Relaxed structures from a DFT study of F on Se's site in free-standing monolayer 1T-PtSe2

They can include metastable forms and reference structures, such as a clean host or a free molecule. Learned potentials proposed many of the starting structures, and made any amorphous part.

A slab (FPt25Se49, charge +2, net moment 1 μB), relaxed in r2SCAN+rVV10:
75
Lattice="18.4222 0 0 -9.2111 15.9541 0 0 0 19" pbc="T T F"
Se 1.865 1.052 8.108
Se 16.556 1.058 8.125
Se -0.006 4.278 8.127
Se 5.538 1.065 8.187
Se 9.214 1.073 8.218
Se 12.888 1.07 8.207
Se 7.356 4.261 8.229
Se 11.061 4.26 8.236
Se -1.851 7.448 8.208
Se 5.505 7.443 8.234
Se 12.895 7.436 8.237
Se 1.833 7.452 8.205
Se 9.199 7.454 8.243
Se -3.69 10.63 8.218
Se -0.009 10.639 8.225
Se 3.672 10.643 8.222
Se 11.042 10.645 8.229
Se 7.361 10.657 8.233
Se -5.521 13.818 8.186
Se -1.841 13.827 8.216
Se 1.835 13.834 8.225
Se 5.516 13.831 8.204
Se 9.208 13.894 8.249
Se 3.625 4.224 8.251
Se 14.787 4.226 8.264
Pt 0.005 0.035 9.443
Pt 1.815 3.17 9.446
Pt 7.374 0.002 9.534
Pt 11.057 0.006 9.548
Pt 14.742 0.008 9.514
Pt -1.818 3.177 9.46
Pt 5.507 3.189 9.53
Pt 12.912 3.195 9.547
Pt -0.004 6.374 9.516
Pt 3.665 6.361 9.543
Pt 14.743 6.365 9.547
Pt -1.845 9.566 9.549
Pt -7.377 12.782 9.529
Pt -3.684 12.758 9.534
Pt 3.686 12.769 9.549
Pt 7.378 12.791 9.542
Pt -5.522 15.952 9.488
Pt 9.21 3.195 9.554
Pt 7.355 6.384 9.567
Pt 11.048 6.385 9.567
Pt 1.838 9.569 9.55
Pt 5.517 9.579 9.559
Pt 9.202 9.585 9.567
Pt 12.892 9.572 9.555
Pt 0 12.763 9.554
F 0.011 2.119 10.408
Se 3.621 2.114 10.82
Se 14.803 2.125 10.84
Se -1.808 5.262 10.841
Se 1.802 5.251 10.836
Se -7.39 14.953 10.819
Se 7.407 14.96 10.834
Se 7.353 2.133 10.858
Se 11.07 2.138 10.867
Se 5.512 5.305 10.885
Se 9.205 5.321 10.889
Se 12.899 5.316 10.89
Se -3.686 8.489 10.868
Se 0.001 8.485 10.873
Se 3.683 8.483 10.871
Se 7.365 8.512 10.892
Se 11.048 8.513 10.889
Se -5.54 11.711 10.858
Se -1.845 11.693 10.878
Se 1.852 11.694 10.884
Se 5.548 11.715 10.87
Se 9.215 11.72 10.885
Se -3.693 14.896 10.851
Se 0.005 14.895 10.878
Se 3.705 14.902 10.872

A slab (FPt25Se49, charge +1), relaxed in r2SCAN+rVV10:
75
Lattice="18.4222 0 0 -9.2111 15.9541 0 0 0 19" pbc="T T F"
Se 1.861 1.054 8.126
Se 16.561 1.055 8.129
Se -0.001 4.272 8.131
Se 5.53 1.063 8.201
Se 9.211 1.061 8.22
Se 12.892 1.062 8.202
Se 7.355 4.25 8.225
Se 11.066 4.25 8.224
Se -1.842 7.449 8.201
Se 1.843 7.449 8.202
Se 5.516 7.437 8.224
Se 9.211 7.446 8.224
Se 12.906 7.437 8.222
Se -3.682 10.638 8.219
Se 0 10.638 8.226
Se 3.682 10.638 8.22
Se 7.371 10.651 8.224
Se 11.05 10.651 8.223
Se -5.524 13.825 8.201
Se -1.841 13.826 8.225
Se 1.841 13.827 8.227
Se 5.524 13.826 8.203
Se 3.628 4.222 8.256
Se 14.794 4.222 8.257
Se 9.21 13.894 8.254
Pt 0.001 0.034 9.456
Pt 3.679 0.003 9.507
Pt 7.366 0.002 9.541
Pt 11.056 0.002 9.542
Pt 14.743 0.004 9.509
Pt -1.816 3.175 9.46
Pt 1.814 3.174 9.458
Pt 5.505 3.19 9.536
Pt 9.211 3.189 9.544
Pt 12.916 3.19 9.536
Pt -3.674 6.365 9.534
Pt 0 6.376 9.508
Pt 3.673 6.365 9.535
Pt 7.365 6.38 9.547
Pt 11.057 6.38 9.546
Pt -5.525 9.574 9.542
Pt -1.843 9.569 9.541
Pt 1.842 9.569 9.542
Pt 5.525 9.574 9.544
Pt 9.211 9.578 9.546
Pt -7.379 12.783 9.534
Pt -3.688 12.765 9.541
Pt 3.688 12.765 9.543
Pt 7.378 12.784 9.536
Pt 0 12.764 9.55
F 0.005 2.119 10.427
Se 3.619 2.122 10.833
Se 14.802 2.123 10.835
Se -1.807 5.265 10.834
Se 1.806 5.264 10.833
Se -7.398 14.949 10.831
Se 7.399 14.951 10.833
Se 7.353 2.137 10.854
Se 11.07 2.138 10.855
Se 5.518 5.314 10.874
Se 9.212 5.32 10.868
Se 12.903 5.314 10.873
Se -3.686 8.49 10.853
Se -0.001 8.49 10.859
Se 3.685 8.49 10.855
Se 7.37 8.509 10.868
Se 11.052 8.509 10.867
Se -5.544 11.709 10.854
Se -1.849 11.697 10.87
Se 1.848 11.697 10.87
Se 5.543 11.709 10.856
Se 9.211 11.71 10.873
Se -3.701 14.9 10.859
Se 0 14.897 10.87
Se 3.701 14.9 10.86

A slab (FPt25Se49, net moment 1 μB), relaxed in r2SCAN+rVV10:
75
Lattice="18.4222 0 0 -9.2111 15.9541 0 0 0 19" pbc="T T F"
Se 14.633 4.315 8.105
Se 1.902 1.029 8.151
Se 5.545 1.061 8.209
Se 9.218 1.065 8.21
Se 12.909 1.059 8.195
Se 16.618 1.076 8.204
Se 0.008 4.216 8.204
Se 7.348 4.263 8.226
Se 11.022 4.265 8.192
Se -1.831 7.436 8.195
Se 1.849 7.432 8.23
Se 9.183 7.461 8.231
Se 12.871 7.468 8.192
Se -3.682 10.63 8.21
Se 0.013 10.627 8.222
Se 3.69 10.633 8.241
Se 11.036 10.65 8.225
Se -5.515 13.813 8.209
Se -1.829 13.819 8.216
Se 1.857 13.821 8.222
Se 5.542 13.828 8.23
Se 3.62 4.225 8.277
Se 5.503 7.439 8.257
Se 7.363 10.659 8.256
Se 9.205 13.897 8.277
Pt 16.549 3.209 9.45
Pt 0.054 0.026 9.506
Pt 11.068 0.004 9.53
Pt 14.76 0.018 9.525
Pt 1.846 3.131 9.507
Pt 5.512 3.183 9.549
Pt 9.204 3.191 9.537
Pt 12.894 3.203 9.494
Pt -0.004 6.354 9.525
Pt 11.042 6.388 9.527
Pt 14.726 6.377 9.493
Pt -5.53 9.579 9.537
Pt -1.838 9.559 9.53
Pt -7.369 12.78 9.548
Pt -3.673 12.754 9.537
Pt 0.011 12.757 9.543
Pt -5.5 15.939 9.528
Pt -1.828 15.949 9.538
Pt 3.665 6.355 9.574
Pt 7.356 6.381 9.565
Pt 1.844 9.561 9.555
Pt 5.522 9.575 9.576
Pt 9.205 9.584 9.565
Pt 3.695 12.768 9.555
Pt 7.382 12.793 9.573
F 0.336 1.934 10.565
Se 11.065 2.136 10.843
Se 14.761 2.163 10.808
Se -1.861 5.28 10.807
Se 12.892 5.321 10.826
Se -3.686 8.494 10.842
Se 3.673 2.092 10.869
Se 7.365 2.123 10.861
Se 1.798 5.242 10.865
Se 5.519 5.299 10.895
Se 9.212 5.317 10.865
Se -0.007 8.485 10.86
Se 3.678 8.491 10.886
Se 7.369 8.509 10.895
Se 11.055 8.509 10.864
Se -5.525 11.706 10.86
Se -1.835 11.686 10.86
Se 1.849 11.696 10.875
Se 5.539 11.714 10.886
Se 9.224 11.715 10.895
Se -7.344 14.918 10.869
Se -3.665 14.879 10.867
Se 0.015 14.891 10.861
Se 3.702 14.909 10.86
Se 7.413 14.967 10.865

A slab (FPt25Se49, net moment 1 μB), relaxed in r2SCAN+rVV10:
75
Lattice="18.4222 0 0 -9.2111 15.9541 0 0 0 19" pbc="T T F"
Se 9.212 13.703 8.106
Se 1.813 1.087 8.204
Se 5.519 1.073 8.229
Se 9.212 1.066 8.239
Se 12.904 1.073 8.229
Se 16.61 1.087 8.204
Se 0.001 4.321 8.151
Se 5.524 7.42 8.225
Se 9.212 7.41 8.23
Se 12.9 7.42 8.225
Se -1.848 7.459 8.208
Se 1.849 7.459 8.208
Se -3.688 10.638 8.21
Se 0.001 10.649 8.216
Se 3.689 10.638 8.21
Se 7.363 10.6 8.192
Se 11.061 10.6 8.192
Se -5.529 13.838 8.195
Se -1.844 13.84 8.221
Se 1.845 13.84 8.221
Se 5.53 13.838 8.195
Se 3.626 4.21 8.277
Se 7.352 4.234 8.255
Se 11.071 4.234 8.255
Se 14.797 4.21 8.276
Pt 3.659 0.007 9.525
Pt 14.765 0.007 9.525
Pt -1.791 3.221 9.506
Pt 1.793 3.221 9.506
Pt -3.669 6.37 9.548
Pt 0.001 6.41 9.527
Pt 3.67 6.37 9.548
Pt -5.522 9.562 9.537
Pt -1.844 9.584 9.537
Pt 1.845 9.584 9.537
Pt 5.523 9.562 9.537
Pt 9.212 9.556 9.526
Pt -3.694 12.771 9.53
Pt 0.001 12.773 9.542
Pt 3.695 12.771 9.53
Pt 7.379 12.752 9.494
Pt 11.044 12.752 9.494
Pt 9.212 15.916 9.45
Pt 7.36 0.004 9.554
Pt 11.063 0.004 9.554
Pt 5.494 3.184 9.573
Pt 9.212 3.182 9.574
Pt 12.929 3.184 9.573
Pt 7.363 6.367 9.564
Pt 11.061 6.367 9.564
F 0.001 2.513 10.565
Se -5.539 11.702 10.843
Se 5.541 11.702 10.843
Se 9.212 11.691 10.826
Se -7.411 14.889 10.808
Se 7.412 14.889 10.808
Se 3.597 2.124 10.865
Se 7.351 2.128 10.884
Se 11.073 2.128 10.884
Se 14.827 2.124 10.865
Se -1.804 5.323 10.869
Se 1.806 5.323 10.869
Se 5.507 5.318 10.894
Se 9.212 5.315 10.894
Se 12.917 5.318 10.894
Se -3.677 8.504 10.86
Se 0.001 8.529 10.866
Se 3.679 8.504 10.86
Se 7.368 8.506 10.864
Se 11.055 8.506 10.864
Se -1.85 11.71 10.86
Se 1.851 11.71 10.86
Se -3.708 14.894 10.859
Se 0.001 14.895 10.874
Se 3.709 14.894 10.859

A slab (FPt25Se49, charge +1), relaxed in HSE06:
75
Lattice="18.4601 0 0 -9.23 15.9869 0 0 0 19" pbc="T T F"
Se 1.868 1.054 8.147
Se 16.593 1.055 8.149
Se 5.544 1.064 8.225
Se 9.23 1.063 8.243
Se 12.917 1.064 8.226
Se -0.001 4.285 8.151
Se 7.372 4.259 8.245
Se 11.087 4.259 8.245
Se -1.847 7.466 8.227
Se 1.846 7.466 8.227
Se 5.528 7.453 8.245
Se 9.23 7.461 8.244
Se 12.932 7.453 8.245
Se -3.689 10.66 8.243
Se 3.689 10.66 8.244
Se 7.385 10.67 8.245
Se 11.074 10.67 8.244
Se -5.534 13.852 8.225
Se 5.533 13.852 8.226
Se 3.637 4.231 8.275
Se 14.823 4.231 8.277
Se 0 10.66 8.252
Se -1.844 13.855 8.252
Se 1.845 13.855 8.252
Se 9.23 13.92 8.273
Pt 0.001 0.029 9.457
Pt 3.688 0.002 9.508
Pt 7.382 0.002 9.545
Pt 11.078 0.002 9.546
Pt 14.772 0.003 9.51
Pt -1.822 3.183 9.46
Pt 1.822 3.182 9.459
Pt 5.52 3.197 9.535
Pt 9.23 3.196 9.544
Pt 12.939 3.197 9.536
Pt -3.683 6.38 9.536
Pt 0 6.39 9.51
Pt 3.683 6.38 9.536
Pt 7.381 6.393 9.546
Pt 11.079 6.393 9.546
Pt -5.537 9.593 9.544
Pt -1.847 9.589 9.545
Pt 1.846 9.589 9.545
Pt 5.537 9.593 9.544
Pt 9.23 9.596 9.546
Pt -7.392 12.806 9.535
Pt -3.695 12.791 9.545
Pt 3.695 12.791 9.546
Pt 7.392 12.806 9.535
Pt 0 12.79 9.555
F 0.005 2.12 10.406
Se 3.63 2.13 10.808
Se 7.368 2.143 10.833
Se 11.091 2.144 10.834
Se 14.83 2.13 10.809
Se -1.814 5.276 10.81
Se 1.814 5.275 10.809
Se 9.23 5.332 10.846
Se -3.695 8.507 10.834
Se 0 8.508 10.841
Se 3.694 8.507 10.834
Se 7.386 8.525 10.846
Se 11.074 8.525 10.845
Se -5.556 11.731 10.833
Se 5.556 11.732 10.834
Se -3.708 14.93 10.841
Se 3.708 14.93 10.842
Se -7.414 14.976 10.806
Se 7.415 14.976 10.807
Se 5.532 5.326 10.851
Se 12.927 5.326 10.852
Se -1.853 11.72 10.852
Se 1.852 11.72 10.853
Se 9.23 11.731 10.851
Se 0 14.929 10.852

A slab (FPt25Se49, net moment 1 μB), relaxed in HSE06:
75
Lattice="18.4601 0 0 -9.23 15.9869 0 0 0 19" pbc="T T F"
Se 14.635 4.34 8.113
Se 1.915 1.026 8.191
Se 5.558 1.061 8.244
Se 9.237 1.066 8.24
Se 12.937 1.06 8.226
Se 16.662 1.071 8.247
Se 0.019 4.22 8.247
Se 11.037 4.277 8.216
Se -1.833 7.451 8.226
Se 12.891 7.487 8.216
Se -3.688 10.652 8.239
Se -5.524 13.84 8.244
Se -1.83 13.846 8.249
Se 3.62 4.228 8.319
Se 7.36 4.273 8.256
Se 1.855 7.446 8.268
Se 5.51 7.454 8.293
Se 9.196 7.48 8.258
Se 0.016 10.647 8.255
Se 3.697 10.655 8.277
Se 7.376 10.686 8.293
Se 11.056 10.674 8.255
Se 1.863 13.847 8.255
Se 5.555 13.855 8.268
Se 9.225 13.936 8.32
Pt 0.066 0.026 9.54
Pt 11.091 0.003 9.539
Pt 14.791 0.019 9.539
Pt 1.856 3.128 9.54
Pt 9.221 3.198 9.542
Pt 12.909 3.214 9.494
Pt 16.577 3.218 9.454
Pt -0.005 6.365 9.539
Pt 11.06 6.404 9.528
Pt 14.747 6.397 9.494
Pt -5.543 9.599 9.542
Pt -1.841 9.577 9.539
Pt -3.678 12.778 9.548
Pt -5.504 15.967 9.545
Pt -1.829 15.98 9.548
Pt 5.527 3.188 9.561
Pt 3.672 6.367 9.591
Pt 7.37 6.395 9.575
Pt 1.848 9.58 9.569
Pt 5.533 9.595 9.589
Pt 9.223 9.604 9.574
Pt -7.381 12.804 9.56
Pt 0.013 12.782 9.554
Pt 3.704 12.794 9.569
Pt 7.398 12.821 9.591
F 0.389 1.905 10.605
Se 7.382 2.126 10.848
Se 11.085 2.141 10.828
Se 14.781 2.177 10.784
Se -1.879 5.295 10.784
Se 9.23 5.328 10.848
Se 12.912 5.335 10.804
Se -3.696 8.514 10.828
Se -0.009 8.502 10.85
Se 11.077 8.527 10.848
Se -5.535 11.728 10.847
Se -1.837 11.708 10.849
Se 0.018 14.921 10.849
Se 3.709 14.941 10.85
Se 3.696 2.092 10.866
Se 1.803 5.252 10.861
Se 5.534 5.309 10.887
Se 3.686 8.507 10.878
Se 7.385 8.526 10.884
Se 1.853 11.72 10.866
Se 5.552 11.738 10.878
Se 9.246 11.737 10.887
Se -7.348 14.938 10.866
Se -3.664 14.905 10.859
Se 7.429 14.998 10.862

A slab (FPt25Se49, charge -1, net moment 2 μB), relaxed in r2SCAN+rVV10:
75
Lattice="18.4222 0 0 -9.2111 15.9541 0 0 0 19" pbc="T T F"
Se 3.8 4.312 8.115
Se 14.62 4.312 8.117
Se 1.82 1.049 8.229
Se 16.6 1.049 8.229
Se 5.517 1.062 8.202
Se 9.21 1.072 8.204
Se 12.902 1.063 8.203
Se -0.002 4.207 8.209
Se 7.381 4.263 8.198
Se 11.04 4.263 8.2
Se -1.849 7.436 8.182
Se 1.846 7.436 8.182
Se 5.54 7.46 8.199
Se 9.21 7.459 8.213
Se 12.88 7.46 8.2
Se -3.694 10.636 8.202
Se -0.001 10.631 8.19
Se 3.692 10.636 8.203
Se 7.375 10.649 8.221
Se 11.045 10.649 8.221
Se -5.534 13.824 8.218
Se -1.847 13.825 8.197
Se 1.845 13.825 8.198
Se 5.532 13.824 8.218
Se 9.21 13.881 8.26
Pt 3.68 0.002 9.536
Pt 7.366 0 9.521
Pt 11.054 0 9.522
Pt 14.74 0.002 9.537
Pt 1.853 3.185 9.479
Pt 5.526 3.195 9.512
Pt 9.21 3.191 9.536
Pt 12.894 3.195 9.514
Pt 16.567 3.185 9.48
Pt -0.001 6.363 9.496
Pt 3.687 6.371 9.502
Pt 7.369 6.385 9.53
Pt 11.052 6.385 9.53
Pt 14.733 6.371 9.504
Pt -5.529 9.579 9.537
Pt -1.843 9.563 9.511
Pt 1.841 9.563 9.512
Pt 5.527 9.579 9.537
Pt 9.21 9.58 9.547
Pt -3.685 12.762 9.53
Pt -0.001 12.759 9.517
Pt 3.682 12.762 9.531
Pt -7.372 12.775 9.553
Pt 7.369 12.775 9.554
Pt 9.21 15.932 9.554
F -0.001 1.655 10.745
Se 3.661 2.147 10.823
Se 14.759 2.146 10.825
Se -1.839 5.281 10.801
Se 1.838 5.281 10.8
Se 5.522 5.316 10.84
Se 12.897 5.316 10.841
Se -3.677 8.498 10.842
Se -0.001 8.498 10.829
Se 3.675 8.497 10.841
Se -1.838 11.691 10.842
Se 1.836 11.691 10.843
Se -0.001 14.887 10.841
Se 7.355 2.119 10.856
Se 11.065 2.119 10.857
Se 9.21 5.317 10.855
Se 7.364 8.51 10.863
Se 11.056 8.511 10.863
Se -5.52 11.706 10.867
Se 5.518 11.706 10.867
Se 9.21 11.707 10.88
Se -7.358 14.904 10.885
Se -3.676 14.89 10.855
Se 3.674 14.89 10.856
Se 7.356 14.904 10.885

A slab (FPt25Se49, charge -1), relaxed in r2SCAN+rVV10:
75
Lattice="18.4222 0 0 -9.2111 15.9541 0 0 0 19" pbc="T T F"
Se 14.6 4.334 8.079
Se 1.893 1.035 8.195
Se 5.541 1.064 8.236
Se 9.217 1.068 8.228
Se 12.916 1.058 8.21
Se 16.631 1.083 8.24
Se 0.009 4.201 8.24
Se 7.361 4.266 8.248
Se 11.003 4.269 8.206
Se -1.827 7.431 8.209
Se 1.854 7.429 8.247
Se 12.858 7.481 8.205
Se -3.685 10.629 8.227
Se 0.015 10.625 8.232
Se 11.038 10.638 8.247
Se -5.519 13.814 8.236
Se -1.83 13.82 8.228
Se 1.86 13.82 8.232
Se 5.546 13.825 8.248
Se 3.649 4.24 8.274
Se 5.515 7.447 8.276
Se 9.184 7.461 8.26
Se 3.695 10.63 8.259
Se 7.362 10.646 8.276
Se 9.206 13.867 8.275
Pt 0.051 0.005 9.529
Pt 11.07 0.004 9.542
Pt 14.766 0.019 9.542
Pt 1.863 3.145 9.528
Pt 12.903 3.199 9.506
Pt 16.533 3.219 9.458
Pt -0.002 6.349 9.542
Pt 11.048 6.385 9.548
Pt 14.735 6.372 9.505
Pt -1.837 9.556 9.541
Pt 5.509 3.182 9.575
Pt 9.202 3.19 9.562
Pt 3.667 6.355 9.594
Pt 7.356 6.379 9.592
Pt -5.531 9.581 9.561
Pt 1.845 9.56 9.569
Pt 5.524 9.575 9.601
Pt 9.207 9.585 9.592
Pt -7.369 12.782 9.574
Pt -3.673 12.754 9.555
Pt 0.012 12.757 9.553
Pt 3.697 12.768 9.569
Pt 7.383 12.792 9.594
Pt -5.502 15.94 9.557
Pt -1.828 15.949 9.555
F 0.336 1.927 10.581
Se 14.765 2.163 10.822
Se -1.86 5.279 10.821
Se 12.904 5.314 10.83
Se 3.673 2.087 10.905
Se 7.369 2.114 10.889
Se 11.067 2.132 10.86
Se 1.801 5.246 10.886
Se 5.515 5.297 10.916
Se 9.216 5.313 10.888
Se -3.681 8.495 10.859
Se -0.006 8.487 10.872
Se 3.675 8.496 10.909
Se 7.369 8.509 10.921
Se 11.06 8.508 10.888
Se -5.515 11.706 10.889
Se -1.83 11.686 10.872
Se 1.847 11.697 10.887
Se 5.533 11.715 10.909
Se 9.224 11.721 10.916
Se -7.339 14.918 10.904
Se -3.659 14.876 10.886
Se 0.018 14.888 10.872
Se 3.701 14.908 10.872
Se 7.41 14.962 10.887

A slab (FPt25Se49, charge -1, net moment 2 μB), relaxed in HSE06:
75
Lattice="18.4601 0 0 -9.23 15.9869 0 0 0 19" pbc="T T F"
Se 3.821 4.328 8.124
Se 14.639 4.327 8.124
Se 5.527 1.063 8.223
Se 9.23 1.074 8.218
Se 12.933 1.063 8.224
Se 0 4.214 8.238
Se 7.402 4.272 8.212
Se 11.058 4.272 8.212
Se -1.853 7.453 8.195
Se 1.853 7.453 8.195
Se 5.557 7.479 8.21
Se 9.23 7.476 8.223
Se 12.903 7.478 8.21
Se -3.702 10.659 8.215
Se 0 10.654 8.202
Se 3.702 10.659 8.216
Se 7.392 10.671 8.235
Se 11.068 10.671 8.235
Se -5.545 13.853 8.24
Se -1.851 13.854 8.213
Se 1.851 13.854 8.213
Se 5.545 13.853 8.241
Se 1.815 1.042 8.276
Se 16.645 1.042 8.277
Se 9.23 13.912 8.286
Pt 3.69 0 9.544
Pt 7.383 0 9.516
Pt 11.077 0 9.517
Pt 14.77 0 9.545
Pt 1.865 3.195 9.483
Pt 5.546 3.204 9.504
Pt 9.23 3.198 9.528
Pt 12.914 3.204 9.505
Pt 16.595 3.195 9.484
Pt 0 6.377 9.49
Pt 3.702 6.391 9.491
Pt 7.387 6.4 9.519
Pt 11.073 6.4 9.519
Pt 14.758 6.391 9.492
Pt -5.539 9.598 9.528
Pt -1.846 9.584 9.502
Pt 1.846 9.584 9.502
Pt 5.539 9.598 9.528
Pt 9.23 9.599 9.538
Pt -3.69 12.788 9.525
Pt 0 12.785 9.509
Pt 3.69 12.788 9.526
Pt -7.384 12.797 9.551
Pt 7.384 12.797 9.552
Pt 9.23 15.953 9.595
F 0 1.576 10.824
Se 7.377 2.123 10.828
Se 11.083 2.123 10.829
Se 3.683 2.156 10.799
Se 14.777 2.156 10.8
Se -1.851 5.303 10.768
Se 1.851 5.302 10.768
Se 5.539 5.33 10.808
Se 9.23 5.329 10.825
Se 12.921 5.33 10.809
Se -3.684 8.519 10.811
Se 0 8.52 10.798
Se 3.683 8.519 10.811
Se 7.381 8.527 10.832
Se 11.079 8.527 10.832
Se -5.529 11.726 10.838
Se -1.839 11.715 10.813
Se 1.839 11.715 10.813
Se 5.529 11.726 10.839
Se -3.675 14.917 10.833
Se 0 14.916 10.813
Se 3.675 14.917 10.833
Se 9.23 11.726 10.855
Se -7.36 14.916 10.876
Se 7.36 14.916 10.876

A slab (FPt25Se49, charge -1), relaxed in HSE06:
75
Lattice="18.4601 0 0 -9.23 15.9869 0 0 0 19" pbc="T T F"
Se 3.808 4.322 8.124
Se 14.652 4.322 8.125
Se 5.523 1.062 8.223
Se 9.23 1.073 8.217
Se 12.937 1.062 8.223
Se 0 4.216 8.23
Se 7.404 4.268 8.212
Se 11.056 4.268 8.213
Se -1.853 7.454 8.189
Se 1.853 7.454 8.189
Se 5.558 7.476 8.206
Se 9.23 7.472 8.221
Se 12.903 7.476 8.206
Se -3.702 10.659 8.21
Se 0 10.655 8.197
Se 3.702 10.659 8.211
Se 7.393 10.668 8.23
Se 11.067 10.668 8.23
Se -5.546 13.853 8.238
Se -1.851 13.854 8.211
Se 1.852 13.855 8.211
Se 5.546 13.853 8.238
Se 1.81 1.042 8.277
Se 16.65 1.042 8.277
Se 9.23 13.907 8.28
Pt 3.687 -0.001 9.544
Pt 7.381 0 9.515
Pt 11.079 0 9.515
Pt 14.773 -0.001 9.544
Pt 1.862 3.201 9.474
Pt 5.539 3.203 9.504
Pt 9.23 3.195 9.53
Pt 12.921 3.203 9.504
Pt 16.598 3.202 9.475
Pt 0 6.379 9.483
Pt 3.7 6.391 9.487
Pt 7.386 6.397 9.518
Pt 11.074 6.397 9.518
Pt 14.76 6.391 9.487
Pt -5.539 9.596 9.523
Pt -1.846 9.585 9.497
Pt 1.846 9.585 9.497
Pt 5.539 9.596 9.523
Pt 9.23 9.597 9.535
Pt -7.384 12.794 9.548
Pt -3.691 12.788 9.522
Pt 0 12.786 9.505
Pt 3.691 12.788 9.522
Pt 7.384 12.794 9.548
Pt 9.23 15.945 9.595
F 0 1.559 10.832
Se 7.375 2.123 10.826
Se 11.085 2.123 10.826
Se 3.676 2.154 10.802
Se 14.784 2.154 10.802
Se -1.848 5.307 10.766
Se 1.848 5.306 10.766
Se 5.535 5.329 10.805
Se 9.23 5.329 10.825
Se 12.925 5.329 10.806
Se -3.683 8.519 10.806
Se 0 8.52 10.792
Se 3.683 8.519 10.806
Se 7.38 8.526 10.829
Se 11.08 8.526 10.829
Se -5.529 11.723 10.834
Se -1.839 11.714 10.808
Se 1.839 11.714 10.809
Se 5.529 11.723 10.834
Se -3.677 14.916 10.83
Se 0 14.917 10.81
Se 3.677 14.916 10.83
Se 9.23 11.723 10.85
Se -7.361 14.91 10.876
Se 7.361 14.909 10.876

A slab (FPt25Se49, charge -2, net moment 1 μB), relaxed in r2SCAN+rVV10:
75
Lattice="18.4222 0 0 -9.2111 15.9541 0 0 0 19" pbc="T T F"
Se 3.821 4.323 8.118
Se 14.535 4.36 8.054
Se 5.506 1.061 8.24
Se 9.209 1.075 8.227
Se 12.918 1.06 8.229
Se 0.001 4.199 8.237
Se 7.385 4.259 8.223
Se 11.023 4.26 8.212
Se -1.849 7.439 8.183
Se 1.851 7.439 8.192
Se 5.544 7.463 8.215
Se 9.205 7.455 8.232
Se 12.867 7.468 8.2
Se -3.7 10.641 8.215
Se 0.002 10.635 8.198
Se 3.697 10.64 8.22
Se 7.375 10.644 8.241
Se 11.04 10.644 8.237
Se -1.848 13.828 8.215
Se 1.851 13.828 8.214
Se 1.802 1.044 8.299
Se 16.636 1.052 8.304
Se -5.539 13.824 8.256
Se 5.54 13.826 8.253
Se 9.209 13.874 8.292
Pt 7.365 0.001 9.546
Pt 11.06 0.003 9.541
Pt 1.85 3.195 9.507
Pt 5.517 3.192 9.545
Pt 12.902 3.196 9.524
Pt 16.569 3.204 9.494
Pt -0.003 6.365 9.502
Pt 3.681 6.37 9.521
Pt 11.054 6.381 9.54
Pt 14.734 6.372 9.5
Pt -1.844 9.564 9.516
Pt 1.841 9.565 9.523
Pt 0.001 12.762 9.531
Pt 3.676 0 9.584
Pt 14.752 0.007 9.575
Pt 9.206 3.189 9.564
Pt 7.363 6.381 9.551
Pt -5.533 9.583 9.551
Pt 5.527 9.58 9.558
Pt 9.209 9.577 9.567
Pt -7.368 12.765 9.588
Pt -3.683 12.762 9.553
Pt 3.684 12.765 9.554
Pt 7.369 12.769 9.588
Pt 9.219 15.901 9.63
Se 14.773 2.166 10.837
Se -1.847 5.289 10.795
Se 1.828 5.289 10.816
Se 12.907 5.317 10.837
Se -3.674 8.499 10.849
Se -0.004 8.503 10.835
F 0.046 1.536 10.898
Se 3.647 2.149 10.864
Se 7.348 2.11 10.894
Se 11.071 2.116 10.882
Se 5.514 5.315 10.86
Se 9.211 5.316 10.872
Se 3.67 8.5 10.858
Se 7.361 8.507 10.882
Se 11.06 8.507 10.874
Se -5.507 11.705 10.902
Se -1.833 11.689 10.855
Se 1.833 11.692 10.858
Se 5.51 11.703 10.899
Se 9.212 11.699 10.909
Se -7.339 14.881 10.946
Se -3.666 14.884 10.887
Se 0.002 14.887 10.858
Se 3.671 14.892 10.88
Se 7.346 14.889 10.941

A slab (FPt25Se49, charge +1), relaxed in HSE06:
75
Lattice="18.4601 0 0 -9.23 15.9869 0 0 0 19" pbc="T T F"
Se 1.872 1.051 8.151
Se 5.549 1.059 8.224
Se 9.237 1.058 8.24
Se 12.925 1.059 8.224
Se 16.602 1.05 8.151
Se 0.007 4.282 8.151
Se 7.379 4.254 8.241
Se 11.096 4.254 8.241
Se 5.535 7.448 8.241
Se 12.94 7.448 8.241
Se -1.839 7.461 8.224
Se 1.853 7.461 8.224
Se 9.237 7.456 8.239
Se -3.681 10.656 8.24
Se 0.007 10.655 8.249
Se 3.696 10.656 8.239
Se 7.393 10.667 8.241
Se 11.082 10.667 8.241
Se -5.527 13.849 8.224
Se 5.541 13.849 8.224
Se -1.837 13.85 8.249
Se 1.852 13.85 8.249
Se 3.642 4.225 8.274
Se 14.833 4.225 8.274
Se 9.238 13.918 8.275
Pt 0.007 0.025 9.461
Pt -1.813 3.178 9.461
Pt 1.828 3.179 9.461
Pt 5.527 3.192 9.533
Pt 9.237 3.192 9.54
Pt 12.948 3.192 9.532
Pt -3.675 6.375 9.532
Pt 0.007 6.386 9.509
Pt 3.69 6.375 9.533
Pt 7.388 6.389 9.541
Pt 11.087 6.389 9.541
Pt -5.529 9.589 9.54
Pt -1.839 9.585 9.542
Pt 1.854 9.585 9.542
Pt 5.544 9.589 9.539
Pt 9.237 9.592 9.541
Pt -7.385 12.801 9.533
Pt -3.688 12.787 9.542
Pt 3.702 12.787 9.542
Pt 7.4 12.801 9.533
Pt -5.535 15.985 9.509
Pt -1.841 15.985 9.542
Pt 1.856 15.985 9.542
Pt 5.55 15.985 9.509
Pt 0.007 12.785 9.552
F 0.007 2.127 10.415
Se 3.639 2.126 10.808
Se 7.377 2.139 10.83
Se 11.099 2.139 10.83
Se 14.836 2.126 10.808
Se -1.807 5.273 10.808
Se 1.821 5.273 10.808
Se 5.54 5.322 10.848
Se 9.237 5.327 10.841
Se 12.935 5.322 10.848
Se -3.687 8.503 10.83
Se 0.007 8.505 10.839
Se 3.702 8.503 10.83
Se 7.393 8.521 10.841
Se 11.081 8.521 10.841
Se -5.548 11.726 10.83
Se -1.845 11.716 10.849
Se 1.86 11.716 10.849
Se 5.563 11.727 10.83
Se 9.237 11.726 10.848
Se -3.7 14.926 10.839
Se 0.007 14.924 10.849
Se 3.714 14.925 10.839
Se -7.406 14.97 10.808
Se 7.42 14.971 10.808
